Relaxed structures from a DFT study of Pd on Si's site in SiC (P63mc)

They can include metastable forms and reference structures, such as a clean host or a free molecule. Learned potentials proposed many of the starting structures, and made any amorphous part.

A periodic cell (C48PdSi47, charge -4), relaxed in r2SCAN:
96
Lattice="0 0 10.0772 9.2335 5.3309 0 0 10.6619 0" pbc="T T T"
Si 0.001 0.014 0.045
Si 1.537 2.673 0.042
Si 4.618 2.685 0.019
Si 0 5.324 0.014
Si 3.087 5.334 0.019
Si 6.168 5.347 0.016
Si 1.53 8 0.02
Si 4.617 8.016 0.019
Si 7.699 8.003 0.042
Si 3.064 10.678 0.016
Si 6.147 10.664 0.018
Si 7.705 13.331 0.02
C 1.762 2.801 1.805
C 7.477 8.126 1.804
C 9.232 15.755 1.809
C 6.153 5.338 1.892
C 3.094 5.368 1.9
C 1.55 7.972 1.901
C 4.581 8.009 1.899
C 3.078 10.668 1.894
C 6.132 10.697 1.9
C 9.231 10.67 1.891
C 4.653 13.334 1.9
C 7.683 13.305 1.9
Pd 0.004 1.794 2.491
Si 3.054 1.803 2.509
Si 1.539 4.418 2.508
Si 4.615 4.449 2.507
Si 7.722 4.466 2.509
Si 3.074 7.116 2.511
Si 6.181 7.133 2.508
Si 7.69 9.747 2.507
Si 1.508 9.793 2.509
Si 4.609 9.783 2.509
Si 6.157 12.445 2.511
Si 9.232 12.439 2.509
C 3.081 1.788 4.417
C 7.696 4.446 4.418
C 1.542 4.451 4.417
C 4.618 4.45 4.414
C -0.001 7.113 4.416
C 3.078 7.116 4.414
C 6.151 7.119 4.416
C 1.535 9.776 4.418
C 4.612 9.783 4.415
C 7.688 9.781 4.417
C 6.157 12.446 4.414
C 9.231 7.114 4.657
Si 0 0.04 5.049
Si 1.511 2.656 5.046
Si 4.614 2.67 5.031
Si 3.074 5.336 5.03
Si 6.168 5.346 5.028
Si 1.54 8.008 5.031
Si 4.62 8.002 5.03
Si 7.721 7.988 5.046
Si 3.065 10.677 5.029
Si 6.159 10.668 5.03
Si 9.232 10.655 5.026
Si 7.694 13.339 5.031
C 4.625 2.676 6.922
C 3.084 5.344 6.921
C 6.157 5.339 6.925
C 1.54 7.993 6.923
C 4.607 8.007 6.922
C 3.074 10.671 6.925
C 6.147 10.676 6.921
C 9.232 10.669 6.922
C 7.694 13.326 6.923
C 1.565 2.69 6.957
C 7.667 8.022 6.957
C 0 10.639 6.959
Si 1.533 0.902 7.574
Si 0 3.557 7.572
Si 3.094 3.571 7.572
Si 6.162 3.563 7.563
Si 1.542 6.22 7.562
Si 4.621 6.232 7.563
Si 7.701 6.233 7.572
Si 0.002 8.878 7.573
Si 3.071 8.894 7.562
Si 6.142 8.902 7.572
Si 4.612 11.563 7.562
Si 7.692 11.552 7.562
C 0.002 3.567 9.45
C 3.109 3.579 9.432
C 7.693 6.226 9.45
C 0.003 8.863 9.433
C 6.129 8.91 9.431
C 1.544 0.896 9.452
C 6.17 3.564 9.456
C 1.545 6.219 9.455
C 4.625 6.238 9.456
C 3.068 8.895 9.455
C 4.612 11.568 9.455
C 7.691 11.551 9.455

A periodic cell (C48PdSi47, charge -3, atomic moments summing to 0.7 μB), relaxed in r2SCAN:
96
Lattice="0 0 10.0772 9.2335 5.3309 0 0 10.6619 0" pbc="T T T"
Si 1.546 2.67 0.032
Si 4.622 2.677 0.004
Si 0.003 5.317 0.004
Si 3.091 5.33 0.005
Si 6.168 5.338 0.003
Si 9.231 5.335 0.014
Si 1.534 7.993 0.001
Si 4.62 8.008 0.006
Si 7.696 7.993 0.012
Si 3.067 10.671 0.003
Si 6.151 10.659 0.002
Si 7.706 13.325 0.006
C 1.763 2.797 1.806
C 7.505 8.079 1.797
C 9.208 15.785 1.8
C 0.003 5.325 1.886
C 6.151 5.328 1.883
C 3.096 5.368 1.887
C 1.543 7.974 1.886
C 4.587 8.005 1.888
C 3.073 10.667 1.886
C 6.138 10.676 1.887
C 4.657 13.325 1.887
C 7.686 13.297 1.888
Pd 0.013 1.784 2.48
Si 3.076 1.805 2.504
Si 1.561 4.427 2.505
Si 4.617 4.443 2.502
Si 3.077 7.116 2.506
Si 6.166 7.115 2.503
Si 7.687 9.747 2.501
Si 1.511 9.777 2.501
Si 4.606 9.775 2.505
Si 6.161 12.433 2.506
Si 9.229 12.43 2.505
Si 7.705 15.107 2.504
C 3.083 1.782 4.41
C 1.546 4.445 4.411
C 4.618 4.443 4.405
C 0.001 7.104 4.407
C 3.079 7.111 4.406
C 6.154 7.111 4.407
C 1.533 9.774 4.406
C 4.614 9.775 4.407
C 7.693 9.768 4.407
C 6.159 12.437 4.406
C 7.695 15.1 4.408
C 0.003 1.777 4.65
Si 1.52 2.653 5.048
Si 0.004 5.318 5.022
Si 3.077 5.331 5.027
Si 6.166 5.337 5.021
Si 9.23 5.36 5.048
Si 1.54 8.002 5.023
Si 4.621 7.996 5.025
Si 7.72 7.978 5.047
Si 3.068 10.67 5.022
Si 6.161 10.659 5.023
Si 4.616 13.325 5.027
Si 7.697 13.33 5.024
C 0.003 5.329 6.917
C 3.088 5.339 6.915
C 6.159 5.332 6.915
C 1.543 7.989 6.913
C 4.612 8.002 6.915
C 3.077 10.665 6.917
C 6.152 10.668 6.913
C 4.629 13.331 6.915
C 7.697 13.32 6.915
C 1.569 2.683 6.953
C 7.673 8.013 6.951
C 0.003 10.634 6.95
Si 1.538 0.895 7.565
Si 0.006 3.549 7.564
Si 3.098 3.565 7.562
Si 1.545 6.215 7.551
Si 4.625 6.226 7.553
Si 7.702 6.223 7.558
Si 0.005 8.871 7.561
Si 3.075 8.889 7.552
Si 6.146 8.895 7.561
Si 7.697 11.546 7.552
Si 4.616 11.556 7.551
Si 6.166 14.218 7.553
C 1.545 0.892 9.447
C 0.005 3.558 9.446
C 3.111 3.573 9.424
C 1.546 6.213 9.446
C 4.627 6.231 9.447
C 7.693 6.218 9.437
C 0.006 8.859 9.426
C 3.073 8.888 9.447
C 6.136 8.903 9.425
C 7.696 11.545 9.447
C 4.615 11.56 9.446
C 6.171 14.219 9.447

A periodic cell (C48PdSi47, charge -1, atomic moments summing to 1.9 μB), relaxed in r2SCAN:
96
Lattice="0 0 10.0772 9.2335 5.3309 0 0 10.6619 0" pbc="T T T"
Si 4.622 2.671 0.001
Si 0.001 5.323 0.004
Si 3.086 5.333 0.002
Si 6.162 5.334 0.004
Si 1.536 7.988 0.001
Si 4.609 8.004 0.002
Si 3.071 10.666 0.004
Si 6.147 10.663 0.001
Si 7.697 13.317 0.002
C 1.705 2.761 1.822
C 7.523 8.095 1.82
C 0 10.465 1.821
C -0.001 5.325 1.89
C 3.096 5.349 1.887
C 6.16 5.333 1.891
C 1.544 7.968 1.887
C 4.589 8.004 1.887
C 3.073 10.664 1.889
C 6.133 10.681 1.886
C 4.641 13.333 1.887
C 7.687 13.299 1.888
Si 4.621 4.445 2.514
Si 1.554 4.452 2.516
Si 3.076 7.108 2.516
Si 6.138 7.117 2.515
Pd 9.23 7.107 2.51
Si 1.54 9.752 2.515
Si 4.607 9.776 2.514
Si 7.677 9.785 2.515
Si 3.094 12.447 2.515
Si 6.154 12.437 2.516
Si 9.231 12.43 2.514
Si 7.694 15.084 2.515
C 3.081 1.78 4.413
C 1.543 4.443 4.414
C 4.619 4.444 4.412
C 3.076 7.109 4.41
C 6.151 7.111 4.413
C 1.536 9.77 4.413
C 4.612 9.774 4.412
C 7.69 9.772 4.413
C 6.156 12.437 4.41
C 9.232 12.434 4.412
C 7.695 15.098 4.413
C 9.232 7.107 4.613
Si 0 5.324 5.034
Si 3.08 5.333 5.033
Si 6.161 5.334 5.035
Si 1.538 7.995 5.032
Si 4.614 7.997 5.033
Si 3.072 10.665 5.033
Si 6.154 10.661 5.032
Si 4.62 13.328 5.033
Si 7.694 13.324 5.034
Si 1.542 2.667 5.056
Si 7.69 7.997 5.058
Si 9.232 15.988 5.059
C 1.555 2.674 6.949
C 0.001 5.327 6.924
C 3.083 5.335 6.92
C 6.157 5.331 6.925
C 1.539 7.99 6.92
C 4.609 7.999 6.921
C 3.076 10.664 6.923
C 6.151 10.665 6.919
C 4.623 13.329 6.92
C 7.694 13.319 6.921
C 7.68 8.005 6.951
C 0 10.644 6.952
Si 1.539 0.889 7.565
Si 0.001 3.552 7.565
Si 3.093 3.562 7.557
Si 1.542 6.215 7.556
Si 4.62 6.224 7.556
Si 7.696 6.219 7.565
Si 0 8.869 7.559
Si 3.073 8.886 7.555
Si 6.143 8.892 7.558
Si 7.694 11.544 7.555
Si 4.615 11.554 7.555
Si 6.162 14.215 7.556
C 3.103 3.568 9.435
C 0 8.859 9.436
C 3.07 8.889 9.45
C 6.133 8.898 9.435
C 7.694 11.541 9.45
C 4.612 11.557 9.45
C 1.539 0.89 9.454
C 0.002 3.552 9.454
C 1.543 6.212 9.45
C 4.624 6.227 9.451
C 7.697 6.221 9.455
C 6.166 14.217 9.451
Si 1.555 2.675 10.069
Si 7.679 8.006 10.069
Si 0.001 10.644 10.069

A periodic cell (C48PdSi47, charge +1, atomic moments summing to 0.6 μB), relaxed in r2SCAN:
96
Lattice="0 0 10.0772 9.2335 5.3309 0 0 10.6619 0" pbc="T T T"
C 1.686 2.761 1.789
C 7.58 8.056 1.842
C 0.002 5.334 1.882
C 3.092 5.345 1.876
C 6.156 5.327 1.887
C 1.538 7.989 1.88
C 4.604 8.002 1.881
C 3.079 10.66 1.882
C 6.148 10.661 1.879
C 4.633 13.329 1.874
C 7.692 13.309 1.883
C 9.22 15.854 1.855
Pd 0.027 1.788 2.506
Si 4.616 4.441 2.516
Si 1.552 4.479 2.511
Si 3.08 7.11 2.521
Si 6.121 7.089 2.534
Si 1.57 9.751 2.537
Si 4.616 9.769 2.518
Si 7.697 9.809 2.531
Si 3.114 12.43 2.511
Si 6.16 12.432 2.521
Si 9.231 12.438 2.518
Si 7.663 15.075 2.538
C 1.536 4.436 4.401
C 4.613 4.435 4.407
C 3.071 7.101 4.408
C 6.139 7.1 4.417
C 1.536 9.762 4.418
C 4.611 9.767 4.41
C 7.69 9.766 4.415
C 3.074 12.432 4.4
C 6.151 12.427 4.409
C 9.23 12.431 4.41
C 7.681 15.084 4.42
C 9.196 7.073 4.558
Si 1.554 2.668 5.035
Si -0.001 5.326 5.037
Si 3.078 5.326 5.032
Si 6.147 5.32 5.043
Si 1.536 7.984 5.039
Si 4.603 7.992 5.039
Si 3.076 10.656 5.038
Si 6.147 10.655 5.038
Si 4.617 13.321 5.03
Si 7.688 13.309 5.04
Si 7.652 7.999 5.059
Si 9.219 15.942 5.06
C 1.536 2.66 6.923
C 0 5.327 6.919
C 3.078 5.33 6.914
C 6.153 5.325 6.925
C 1.536 7.988 6.924
C 4.611 7.993 6.924
C 7.686 7.995 6.942
C 3.076 10.658 6.921
C 6.152 10.658 6.922
C 4.62 13.321 6.913
C 7.692 13.316 6.925
C 9.23 15.977 6.942
Si 3.091 3.557 7.535
Si 9.232 8.888 7.546
Si 1.541 11.541 7.548
Si 1.54 6.213 7.551
Si 4.616 6.217 7.552
Si 7.689 6.21 7.553
Si 3.074 8.881 7.553
Si 6.143 8.887 7.553
Si 4.615 11.547 7.55
Si 7.694 11.542 7.554
Si 6.157 14.209 7.552
Si 9.232 14.198 7.555
C 0.006 3.556 9.44
C 3.102 3.565 9.418
C 1.542 6.216 9.446
C 4.623 6.222 9.447
C 3.076 8.885 9.447
C 6.146 8.89 9.448
C 4.617 11.55 9.445
C 7.697 11.545 9.448
C 1.544 11.552 9.444
C 6.164 14.215 9.447
C 7.695 6.218 9.45
C 0.001 8.87 9.451
Si 1.561 2.679 10.017
Si 7.698 8 10.032
Si 0.003 10.659 10.037
Si 0.003 5.332 10.069
Si 3.084 5.334 10.063
Si 6.154 5.326 10.073
Si 1.544 7.991 10.07
Si 4.612 7.994 10.071
Si 3.08 10.659 10.069
Si 6.155 10.666 10.068
Si 4.624 13.327 10.062
Si 7.692 13.319 10.074

A periodic cell (C92PdSi91, charge -2, atomic moments summing to 1.3 μB), relaxed in r2SCAN:
184
Lattice="1.5389 7.9964 10.0772 10.7724 7.9964 0 -9.2335 10.6619 0" pbc="T T T"
Si 1.531 2.661 0.008
Si -3.083 5.322 0.001
Si -0.003 5.316 0.006
Si 3.077 5.324 0.004
Si 6.154 5.33 0.008
Si -4.622 7.997 0.005
Si -1.543 7.987 0.008
Si 1.538 7.989 0.009
Si 4.617 7.996 0.005
Si 7.699 7.995 0.004
Si 10.766 7.991 0
Si -6.168 10.668 0.008
Si -3.083 10.661 0.006
Si -0.003 10.656 0.005
Si 3.073 10.661 0.006
Si 6.155 10.664 0
Si -4.626 13.33 0.007
Si -1.542 13.325 0.005
Si 1.541 13.328 0.005
Si 4.619 13.324 0.007
Si 0.004 15.988 0.003
Si 3.073 15.994 0.006
C 1.697 2.757 1.816
C 9.061 10.752 1.792
C 1.53 18.465 1.798
C -0.002 5.329 1.892
C 3.09 5.351 1.892
C -4.622 8.001 1.893
C -1.544 7.994 1.895
C 1.536 7.995 1.895
C 4.617 8 1.893
C 7.69 7.992 1.89
C -6.161 10.662 1.894
C -3.082 10.655 1.894
C -0.006 10.656 1.894
C 3.067 10.657 1.893
C 6.128 10.659 1.89
C -4.594 13.323 1.895
C -1.538 13.315 1.894
C 1.539 13.32 1.893
C 4.618 13.319 1.894
C 7.68 13.347 1.89
C -3.078 15.99 1.895
C -0.014 15.966 1.893
C 3.089 15.971 1.894
Si -1.549 4.426 2.514
Si 1.546 4.432 2.523
Si -3.087 7.109 2.523
Si -0.003 7.097 2.524
Si 3.082 7.111 2.523
Si 6.16 7.108 2.521
Si -4.63 9.777 2.524
Si -1.545 9.768 2.525
Si 1.532 9.77 2.524
Si 4.609 9.774 2.522
Si 7.696 9.781 2.512
Pd 10.757 9.767 2.536
Si -6.162 12.449 2.525
Si -3.075 12.434 2.523
Si 0 12.434 2.521
Si 3.076 12.435 2.52
Si 6.157 12.432 2.519
Si -4.618 15.101 2.521
Si -1.541 15.093 2.521
Si 1.538 15.103 2.518
Si 4.616 15.096 2.521
Si 0.008 17.762 2.515
Si 3.059 17.768 2.518
C 1.544 4.44 4.422
C -0.003 7.102 4.418
C 3.081 7.108 4.418
C -4.626 9.772 4.419
C -1.544 9.769 4.418
C 1.535 9.771 4.417
C 4.615 9.772 4.417
C 7.697 9.774 4.415
C -6.154 12.441 4.424
C -3.077 12.435 4.418
C 0 12.437 4.414
C 3.077 12.438 4.414
C 6.154 12.435 4.415
C 9.229 12.433 4.416
C -4.614 15.103 4.417
C -1.54 15.101 4.416
C 1.537 15.103 4.415
C 4.614 15.1 4.417
C 7.687 15.102 4.419
C -3.074 17.77 4.418
C 0.003 17.767 4.419
C 3.071 17.766 4.42
C 1.551 20.437 4.675
Si -0.002 5.314 5.036
Si -1.543 7.99 5.04
Si 1.537 7.991 5.04
Si 4.621 7.995 5.041
Si -3.086 10.658 5.038
Si -0.004 10.66 5.04
Si 3.077 10.66 5.04
Si 6.164 10.657 5.038
Si -4.621 13.324 5.041
Si -1.54 13.326 5.039
Si 1.538 13.328 5.039
Si 4.618 13.325 5.039
Si 7.697 13.319 5.04
Si -6.157 15.987 5.04
Si -3.077 15.993 5.041
Si 0.001 15.998 5.041
Si 3.073 15.997 5.041
Si 6.15 15.992 5.042
Si -1.527 18.663 5.038
Si 4.601 18.663 5.04
Si 9.255 10.649 5.064
Si 1.54 18.679 5.068
Si 3.064 21.314 5.072
C 1.537 7.988 6.924
C -3.087 10.657 6.922
C -0.006 10.658 6.922
C 3.076 10.661 6.924
C 6.154 10.66 6.928
C -4.612 13.328 6.933
C -1.54 13.33 6.922
C 1.537 13.326 6.925
C 4.614 13.33 6.925
C 7.688 13.326 6.933
C 10.767 13.318 6.925
C -6.147 15.99 6.927
C -3.075 15.994 6.931
C -0.001 15.988 6.934
C 3.076 15.988 6.935
C 6.149 15.992 6.932
C 9.227 15.985 6.925
C -4.614 18.657 6.928
C -1.536 18.658 6.934
C 4.611 18.658 6.934
C 1.538 18.63 6.97
C -0.022 21.333 6.966
C 3.103 21.335 6.972
Si -1.55 11.552 7.549
Si -0.005 8.877 7.556
Si 3.076 8.881 7.56
Si 1.535 11.548 7.56
Si 7.689 11.55 7.577
Si 4.62 11.552 7.555
Si -3.078 14.216 7.562
Si -0.002 14.212 7.562
Si 3.074 14.213 7.564
Si 6.153 14.215 7.563
Si 9.233 14.208 7.562
Si -7.696 16.864 7.553
Si -4.616 16.882 7.563
Si -1.536 16.883 7.563
Si 1.537 16.872 7.58
Si 4.61 16.882 7.564
Si 7.691 16.879 7.56
Si -3.076 19.547 7.562
Si 0.004 19.547 7.57
Si 3.072 19.548 7.572
Si 6.15 19.546 7.56
Si 1.539 22.203 7.57
Si 4.624 22.214 7.58
C 3.075 8.881 9.442
C 1.534 11.55 9.441
C -1.559 11.556 9.419
C 4.623 11.556 9.43
C 10.763 16.873 9.436
C 3.076 24.856 9.424
C -3.08 14.219 9.456
C -0.004 14.209 9.457
C 3.076 14.211 9.458
C 6.155 14.218 9.457
C 9.232 14.21 9.457
C -4.618 16.884 9.458
C -1.54 16.879 9.46
C 1.536 16.869 9.472
C 4.614 16.88 9.459
C 7.693 16.88 9.454
C -3.081 19.547 9.458
C -0.005 19.542 9.466
C 3.075 19.544 9.468
C 6.149 19.544 9.455
C -1.546 22.214 9.469
C 1.537 22.206 9.465
C 4.628 22.212 9.47
Si -0.007 10.656 10.074

A periodic cell (C92PdSi91, atomic moments summing to 1.3 μB), relaxed in r2SCAN:
184
Lattice="1.5389 7.9964 10.0772 10.7724 7.9964 0 -9.2335 10.6619 0" pbc="T T T"
Si 0.001 5.33 0
Si 3.083 5.335 0
Si 6.156 5.332 0.003
Si -4.619 7.998 0.003
Si -1.542 7.994 0.006
Si 1.539 7.993 0.006
Si 4.616 7.999 0.002
Si -6.162 10.666 0.006
Si -3.082 10.661 0.006
Si -0.002 10.658 0.006
Si 3.075 10.661 0.004
Si -4.615 13.331 0.003
Si -1.54 13.325 0.006
Si 1.54 13.327 0.005
Si 4.619 13.327 0.005
Si -0.004 15.988 0.003
Si 3.077 15.993 0.002
C 1.694 2.78 1.827
C 9.103 10.713 1.798
C 1.493 18.504 1.835
C 0.006 5.335 1.889
C 3.098 5.361 1.89
C -4.621 7.997 1.891
C -1.542 7.995 1.893
C 1.539 7.998 1.894
C 4.617 8.005 1.89
C 7.681 7.986 1.887
C -6.165 10.669 1.897
C -3.083 10.659 1.894
C -0.004 10.66 1.893
C 3.073 10.662 1.892
C 6.14 10.665 1.887
C -4.594 13.331 1.893
C -1.537 13.319 1.894
C 1.54 13.324 1.893
C 4.617 13.326 1.892
C 7.688 13.331 1.885
C -3.077 15.993 1.892
C -0.016 15.967 1.892
C 3.074 15.985 1.891
Si -1.533 4.454 2.52
Si 1.561 4.476 2.529
Si -3.081 7.111 2.523
Si -0.001 7.111 2.521
Si 3.084 7.122 2.523
Si 6.147 7.106 2.522
Si -4.623 9.774 2.524
Si -1.543 9.772 2.522
Si 1.535 9.773 2.521
Si 4.609 9.775 2.522
Si 7.675 9.757 2.52
Pd 10.778 9.776 2.51
Si -6.133 12.45 2.533
Si -3.071 12.435 2.524
Si 0.001 12.436 2.522
Si 3.077 12.438 2.522
Si 6.154 12.437 2.523
Si -4.613 15.109 2.523
Si -1.549 15.091 2.524
Si 1.531 15.1 2.525
Si 4.617 15.101 2.524
Si -0.034 17.742 2.535
Si 3.078 17.763 2.538
C 1.545 4.446 4.421
C -0.001 7.106 4.415
C 3.08 7.111 4.417
C -4.621 9.772 4.417
C -1.541 9.771 4.415
C 1.538 9.773 4.415
C 4.617 9.774 4.415
C 7.697 9.769 4.413
C -6.149 12.441 4.424
C -3.076 12.437 4.417
C 0 12.438 4.416
C 3.078 12.438 4.415
C 6.157 12.437 4.415
C 9.236 12.43 4.413
C -4.615 15.105 4.418
C -1.542 15.101 4.418
C 1.537 15.102 4.418
C 4.615 15.103 4.416
C 7.692 15.102 4.415
C -3.08 17.769 4.418
C -0.005 17.761 4.425
C 3.074 17.765 4.426
C 1.559 20.42 4.608
Si 0.002 5.327 5.039
Si -1.541 7.994 5.037
Si 1.539 7.996 5.037
Si 4.616 7.998 5.042
Si -3.081 10.66 5.037
Si -0.001 10.661 5.037
Si 3.078 10.661 5.038
Si 6.158 10.66 5.037
Si -4.612 13.328 5.044
Si -1.539 13.327 5.039
Si 1.538 13.326 5.039
Si 4.617 13.327 5.038
Si 7.695 13.323 5.039
Si -6.151 15.995 5.043
Si -3.079 15.993 5.043
Si -0.003 15.987 5.047
Si 3.076 15.988 5.045
Si 6.153 15.992 5.041
Si -1.54 18.656 5.045
Si 4.614 18.66 5.045
Si 9.23 10.657 5.06
Si 1.535 18.638 5.073
Si 3.096 21.33 5.068
C 1.539 7.995 6.925
C -3.082 10.66 6.923
C -0.002 10.662 6.923
C 3.08 10.663 6.925
C 6.16 10.66 6.924
C -4.613 13.328 6.933
C -1.539 13.329 6.924
C 1.54 13.327 6.926
C 4.619 13.329 6.923
C 7.695 13.326 6.928
C 10.771 13.324 6.926
C -6.151 15.993 6.93
C -3.079 15.994 6.931
C -0.001 15.988 6.935
C 3.077 15.989 6.933
C 6.155 15.993 6.928
C 9.23 15.99 6.923
C -4.617 18.661 6.93
C -1.541 18.657 6.933
C 4.615 18.657 6.932
C 1.537 18.639 6.961
C -0.007 21.325 6.951
C 3.092 21.331 6.957
Si -0.005 8.881 7.548
Si -1.546 11.552 7.544
Si 4.624 11.553 7.548
Si 3.077 8.886 7.559
Si 1.541 11.552 7.552
Si 7.691 11.552 7.568
Si -3.076 14.217 7.56
Si 0 14.212 7.56
Si 3.08 14.212 7.56
Si 6.157 14.217 7.558
Si 9.234 14.214 7.558
Si -7.694 16.876 7.551
Si -4.617 16.885 7.562
Si -1.539 16.88 7.564
Si 1.538 16.87 7.576
Si 4.615 16.88 7.562
Si 7.694 16.881 7.557
Si -3.079 19.548 7.563
Si -0.002 19.542 7.57
Si 3.077 19.545 7.569
Si 6.154 19.547 7.56
Si 1.541 22.212 7.567
Si 4.625 22.216 7.572
C -1.555 11.558 9.429
C 1.539 11.554 9.442
C 4.633 11.56 9.432
C 10.762 16.877 9.437
C 3.076 24.864 9.441
C 3.073 8.889 9.455
C -3.079 14.219 9.455
C -0.001 14.214 9.455
C 3.079 14.214 9.455
C 6.159 14.22 9.452
C 9.234 14.214 9.453
C -4.619 16.885 9.458
C -1.54 16.881 9.458
C 1.538 16.874 9.466
C 4.614 16.881 9.456
C 7.693 16.882 9.452
C -3.081 19.549 9.459
C -0.003 19.544 9.463
C 3.076 19.545 9.462
C 6.152 19.548 9.455
C -1.538 22.215 9.461
C 1.538 22.209 9.46
C 4.621 22.213 9.464
Si -0.008 10.662 10.031
Si 1.527 7.994 10.052
Si 3.086 10.677 10.059
Si -1.541 13.327 10.072
Si 9.229 15.99 10.075
Si 7.691 18.659 10.074

A periodic cell (C92PdSi91, charge +2), relaxed in r2SCAN:
184
Lattice="1.5389 7.9964 10.0772 10.7724 7.9964 0 -9.2335 10.6619 0" pbc="T T T"
Si 6.15 5.331 0
Si -4.613 7.997 0
Si -1.54 7.998 -0.001
Si -3.077 10.661 0
C 1.653 2.732 1.839
C 9.117 10.729 1.834
C 1.535 18.52 1.838
C 0 5.339 1.888
C 3.087 5.337 1.884
C -4.614 7.995 1.889
C -1.539 8 1.888
C 1.536 8 1.886
C 4.614 7.995 1.888
C 7.685 7.991 1.887
C -6.151 10.657 1.889
C -3.077 10.661 1.887
C 0 10.663 1.884
C 3.077 10.664 1.885
C 6.144 10.666 1.883
C -4.608 13.33 1.886
C -1.538 13.327 1.884
C 1.539 13.326 1.885
C 4.617 13.329 1.885
C 7.686 13.333 1.884
C -3.081 15.99 1.889
C -0.003 15.979 1.883
C 3.079 15.979 1.882
Si -1.54 4.492 2.538
Si 1.54 4.494 2.54
Si -3.074 7.119 2.526
Si -0.001 7.125 2.521
Si 3.073 7.122 2.523
Si 6.14 7.1 2.523
Si 7.65 9.749 2.537
Si -4.603 9.767 2.525
Si -1.536 9.777 2.519
Si 1.537 9.778 2.516
Si 4.602 9.77 2.523
Pd 10.771 9.77 2.492
Si -6.11 12.414 2.542
Si -3.068 12.431 2.525
Si 0.001 12.437 2.517
Si 3.077 12.439 2.517
Si 6.151 12.442 2.524
Si -4.615 15.104 2.526
Si -1.551 15.095 2.525
Si 1.539 15.095 2.522
Si 4.629 15.098 2.525
Si -0.045 17.74 2.539
Si 3.118 17.741 2.54
C 1.543 4.451 4.42
C -0.002 7.109 4.414
C 3.08 7.111 4.414
C -4.618 9.773 4.416
C -1.541 9.772 4.412
C 1.537 9.773 4.41
C 4.614 9.773 4.413
C 7.688 9.771 4.417
C -6.146 12.437 4.42
C -3.075 12.437 4.415
C 0 12.438 4.409
C 3.077 12.438 4.41
C 6.154 12.44 4.414
C 9.229 12.446 4.419
C -4.614 15.105 4.416
C -1.541 15.101 4.414
C 1.538 15.101 4.411
C 4.617 15.102 4.415
C 7.692 15.107 4.416
C -3.078 17.769 4.415
C -0.006 17.761 4.419
C 3.082 17.761 4.419
C 1.542 20.434 4.531
Si -0.001 5.342 5.047
Si -1.542 7.999 5.038
Si 1.538 8 5.032
Si 4.617 7.998 5.039
Si -3.076 10.66 5.038
Si -0.002 10.662 5.03
Si 3.073 10.663 5.031
Si 6.143 10.666 5.04
Si -4.601 13.331 5.045
Si -1.535 13.323 5.037
Si 1.538 13.323 5.035
Si 4.612 13.326 5.038
Si 7.682 13.337 5.044
Si -6.143 16.003 5.043
Si -3.075 15.992 5.043
Si -0.002 15.976 5.045
Si 3.078 15.976 5.045
Si 6.153 15.993 5.043
Si 9.193 10.685 5.052
Si 1.539 18.608 5.053
Si -1.547 18.652 5.051
Si 4.624 18.653 5.051
Si 3.121 21.347 5.052
C 1.539 7.995 6.923
C -3.08 10.661 6.926
C -0.001 10.66 6.921
C 3.077 10.661 6.922
C 6.154 10.662 6.925
C -4.612 13.328 6.928
C -1.538 13.328 6.925
C 1.538 13.325 6.923
C 4.615 13.329 6.926
C 7.692 13.331 6.928
C 10.77 13.327 6.928
C -6.151 15.995 6.927
C -3.076 15.994 6.929
C -0.001 15.989 6.928
C 3.078 15.989 6.928
C 6.153 15.994 6.929
C 9.23 15.992 6.926
C -4.616 18.659 6.926
C -1.539 18.659 6.931
C 1.539 18.658 6.933
C 4.616 18.658 6.93
C -0.001 21.324 6.934
C 3.079 21.325 6.933
Si -0.005 8.882 7.54
Si 3.08 8.883 7.541
Si -1.541 11.551 7.541
Si 1.537 11.553 7.54
Si 4.615 11.553 7.542
Si -7.693 16.88 7.544
Si 7.684 11.558 7.56
Si -3.074 14.218 7.558
Si 0.001 14.212 7.557
Si 3.074 14.213 7.558
Si 6.151 14.219 7.559
Si 9.23 14.218 7.558
Si -4.611 16.884 7.558
Si -1.537 16.879 7.562
Si 1.538 16.868 7.562
Si 4.615 16.879 7.56
Si 7.692 16.881 7.556
Si -3.079 19.547 7.558
Si -0.004 19.544 7.562
Si 3.082 19.544 7.561
Si 6.156 19.547 7.558
Si 1.539 22.216 7.559
Si 4.63 22.217 7.559
C 3.08 8.881 9.445
C -1.551 11.557 9.444
C 1.537 11.554 9.443
C 4.625 11.557 9.445
C 10.766 16.877 9.443
C 3.077 24.863 9.445
C -3.077 14.218 9.452
C -0.001 14.215 9.453
C 3.076 14.215 9.454
C 6.154 14.217 9.453
C 9.23 14.214 9.454
C -4.616 16.882 9.454
C -1.539 16.882 9.454
C 1.538 16.882 9.453
C 4.616 16.882 9.453
C 7.693 16.881 9.453
C -3.079 19.548 9.453
C -0.001 19.548 9.452
C 3.078 19.549 9.451
C 6.156 19.547 9.451
C -1.54 22.213 9.453
C 1.539 22.211 9.45
C 4.62 22.211 9.451
Si 1.536 7.992 10.017
Si -0.004 10.662 10.014
Si 3.078 10.663 10.015
Si -1.54 13.334 10.071
Si 1.538 13.335 10.07
Si 4.616 13.335 10.071
Si 3.078 15.996 10.075
Si 6.151 15.994 10.076
Si 9.223 15.988 10.07
Si -4.61 18.654 10.072
Si 1.539 18.659 10.075
Si 4.616 18.658 10.074
Si 7.687 18.655 10.07
Si -3.073 21.321 10.072
Si -0.001 21.323 10.074
Si 3.08 21.324 10.075
Si 6.161 21.322 10.075
Si 1.531 23.985 10.071
Si 4.623 23.985 10.07
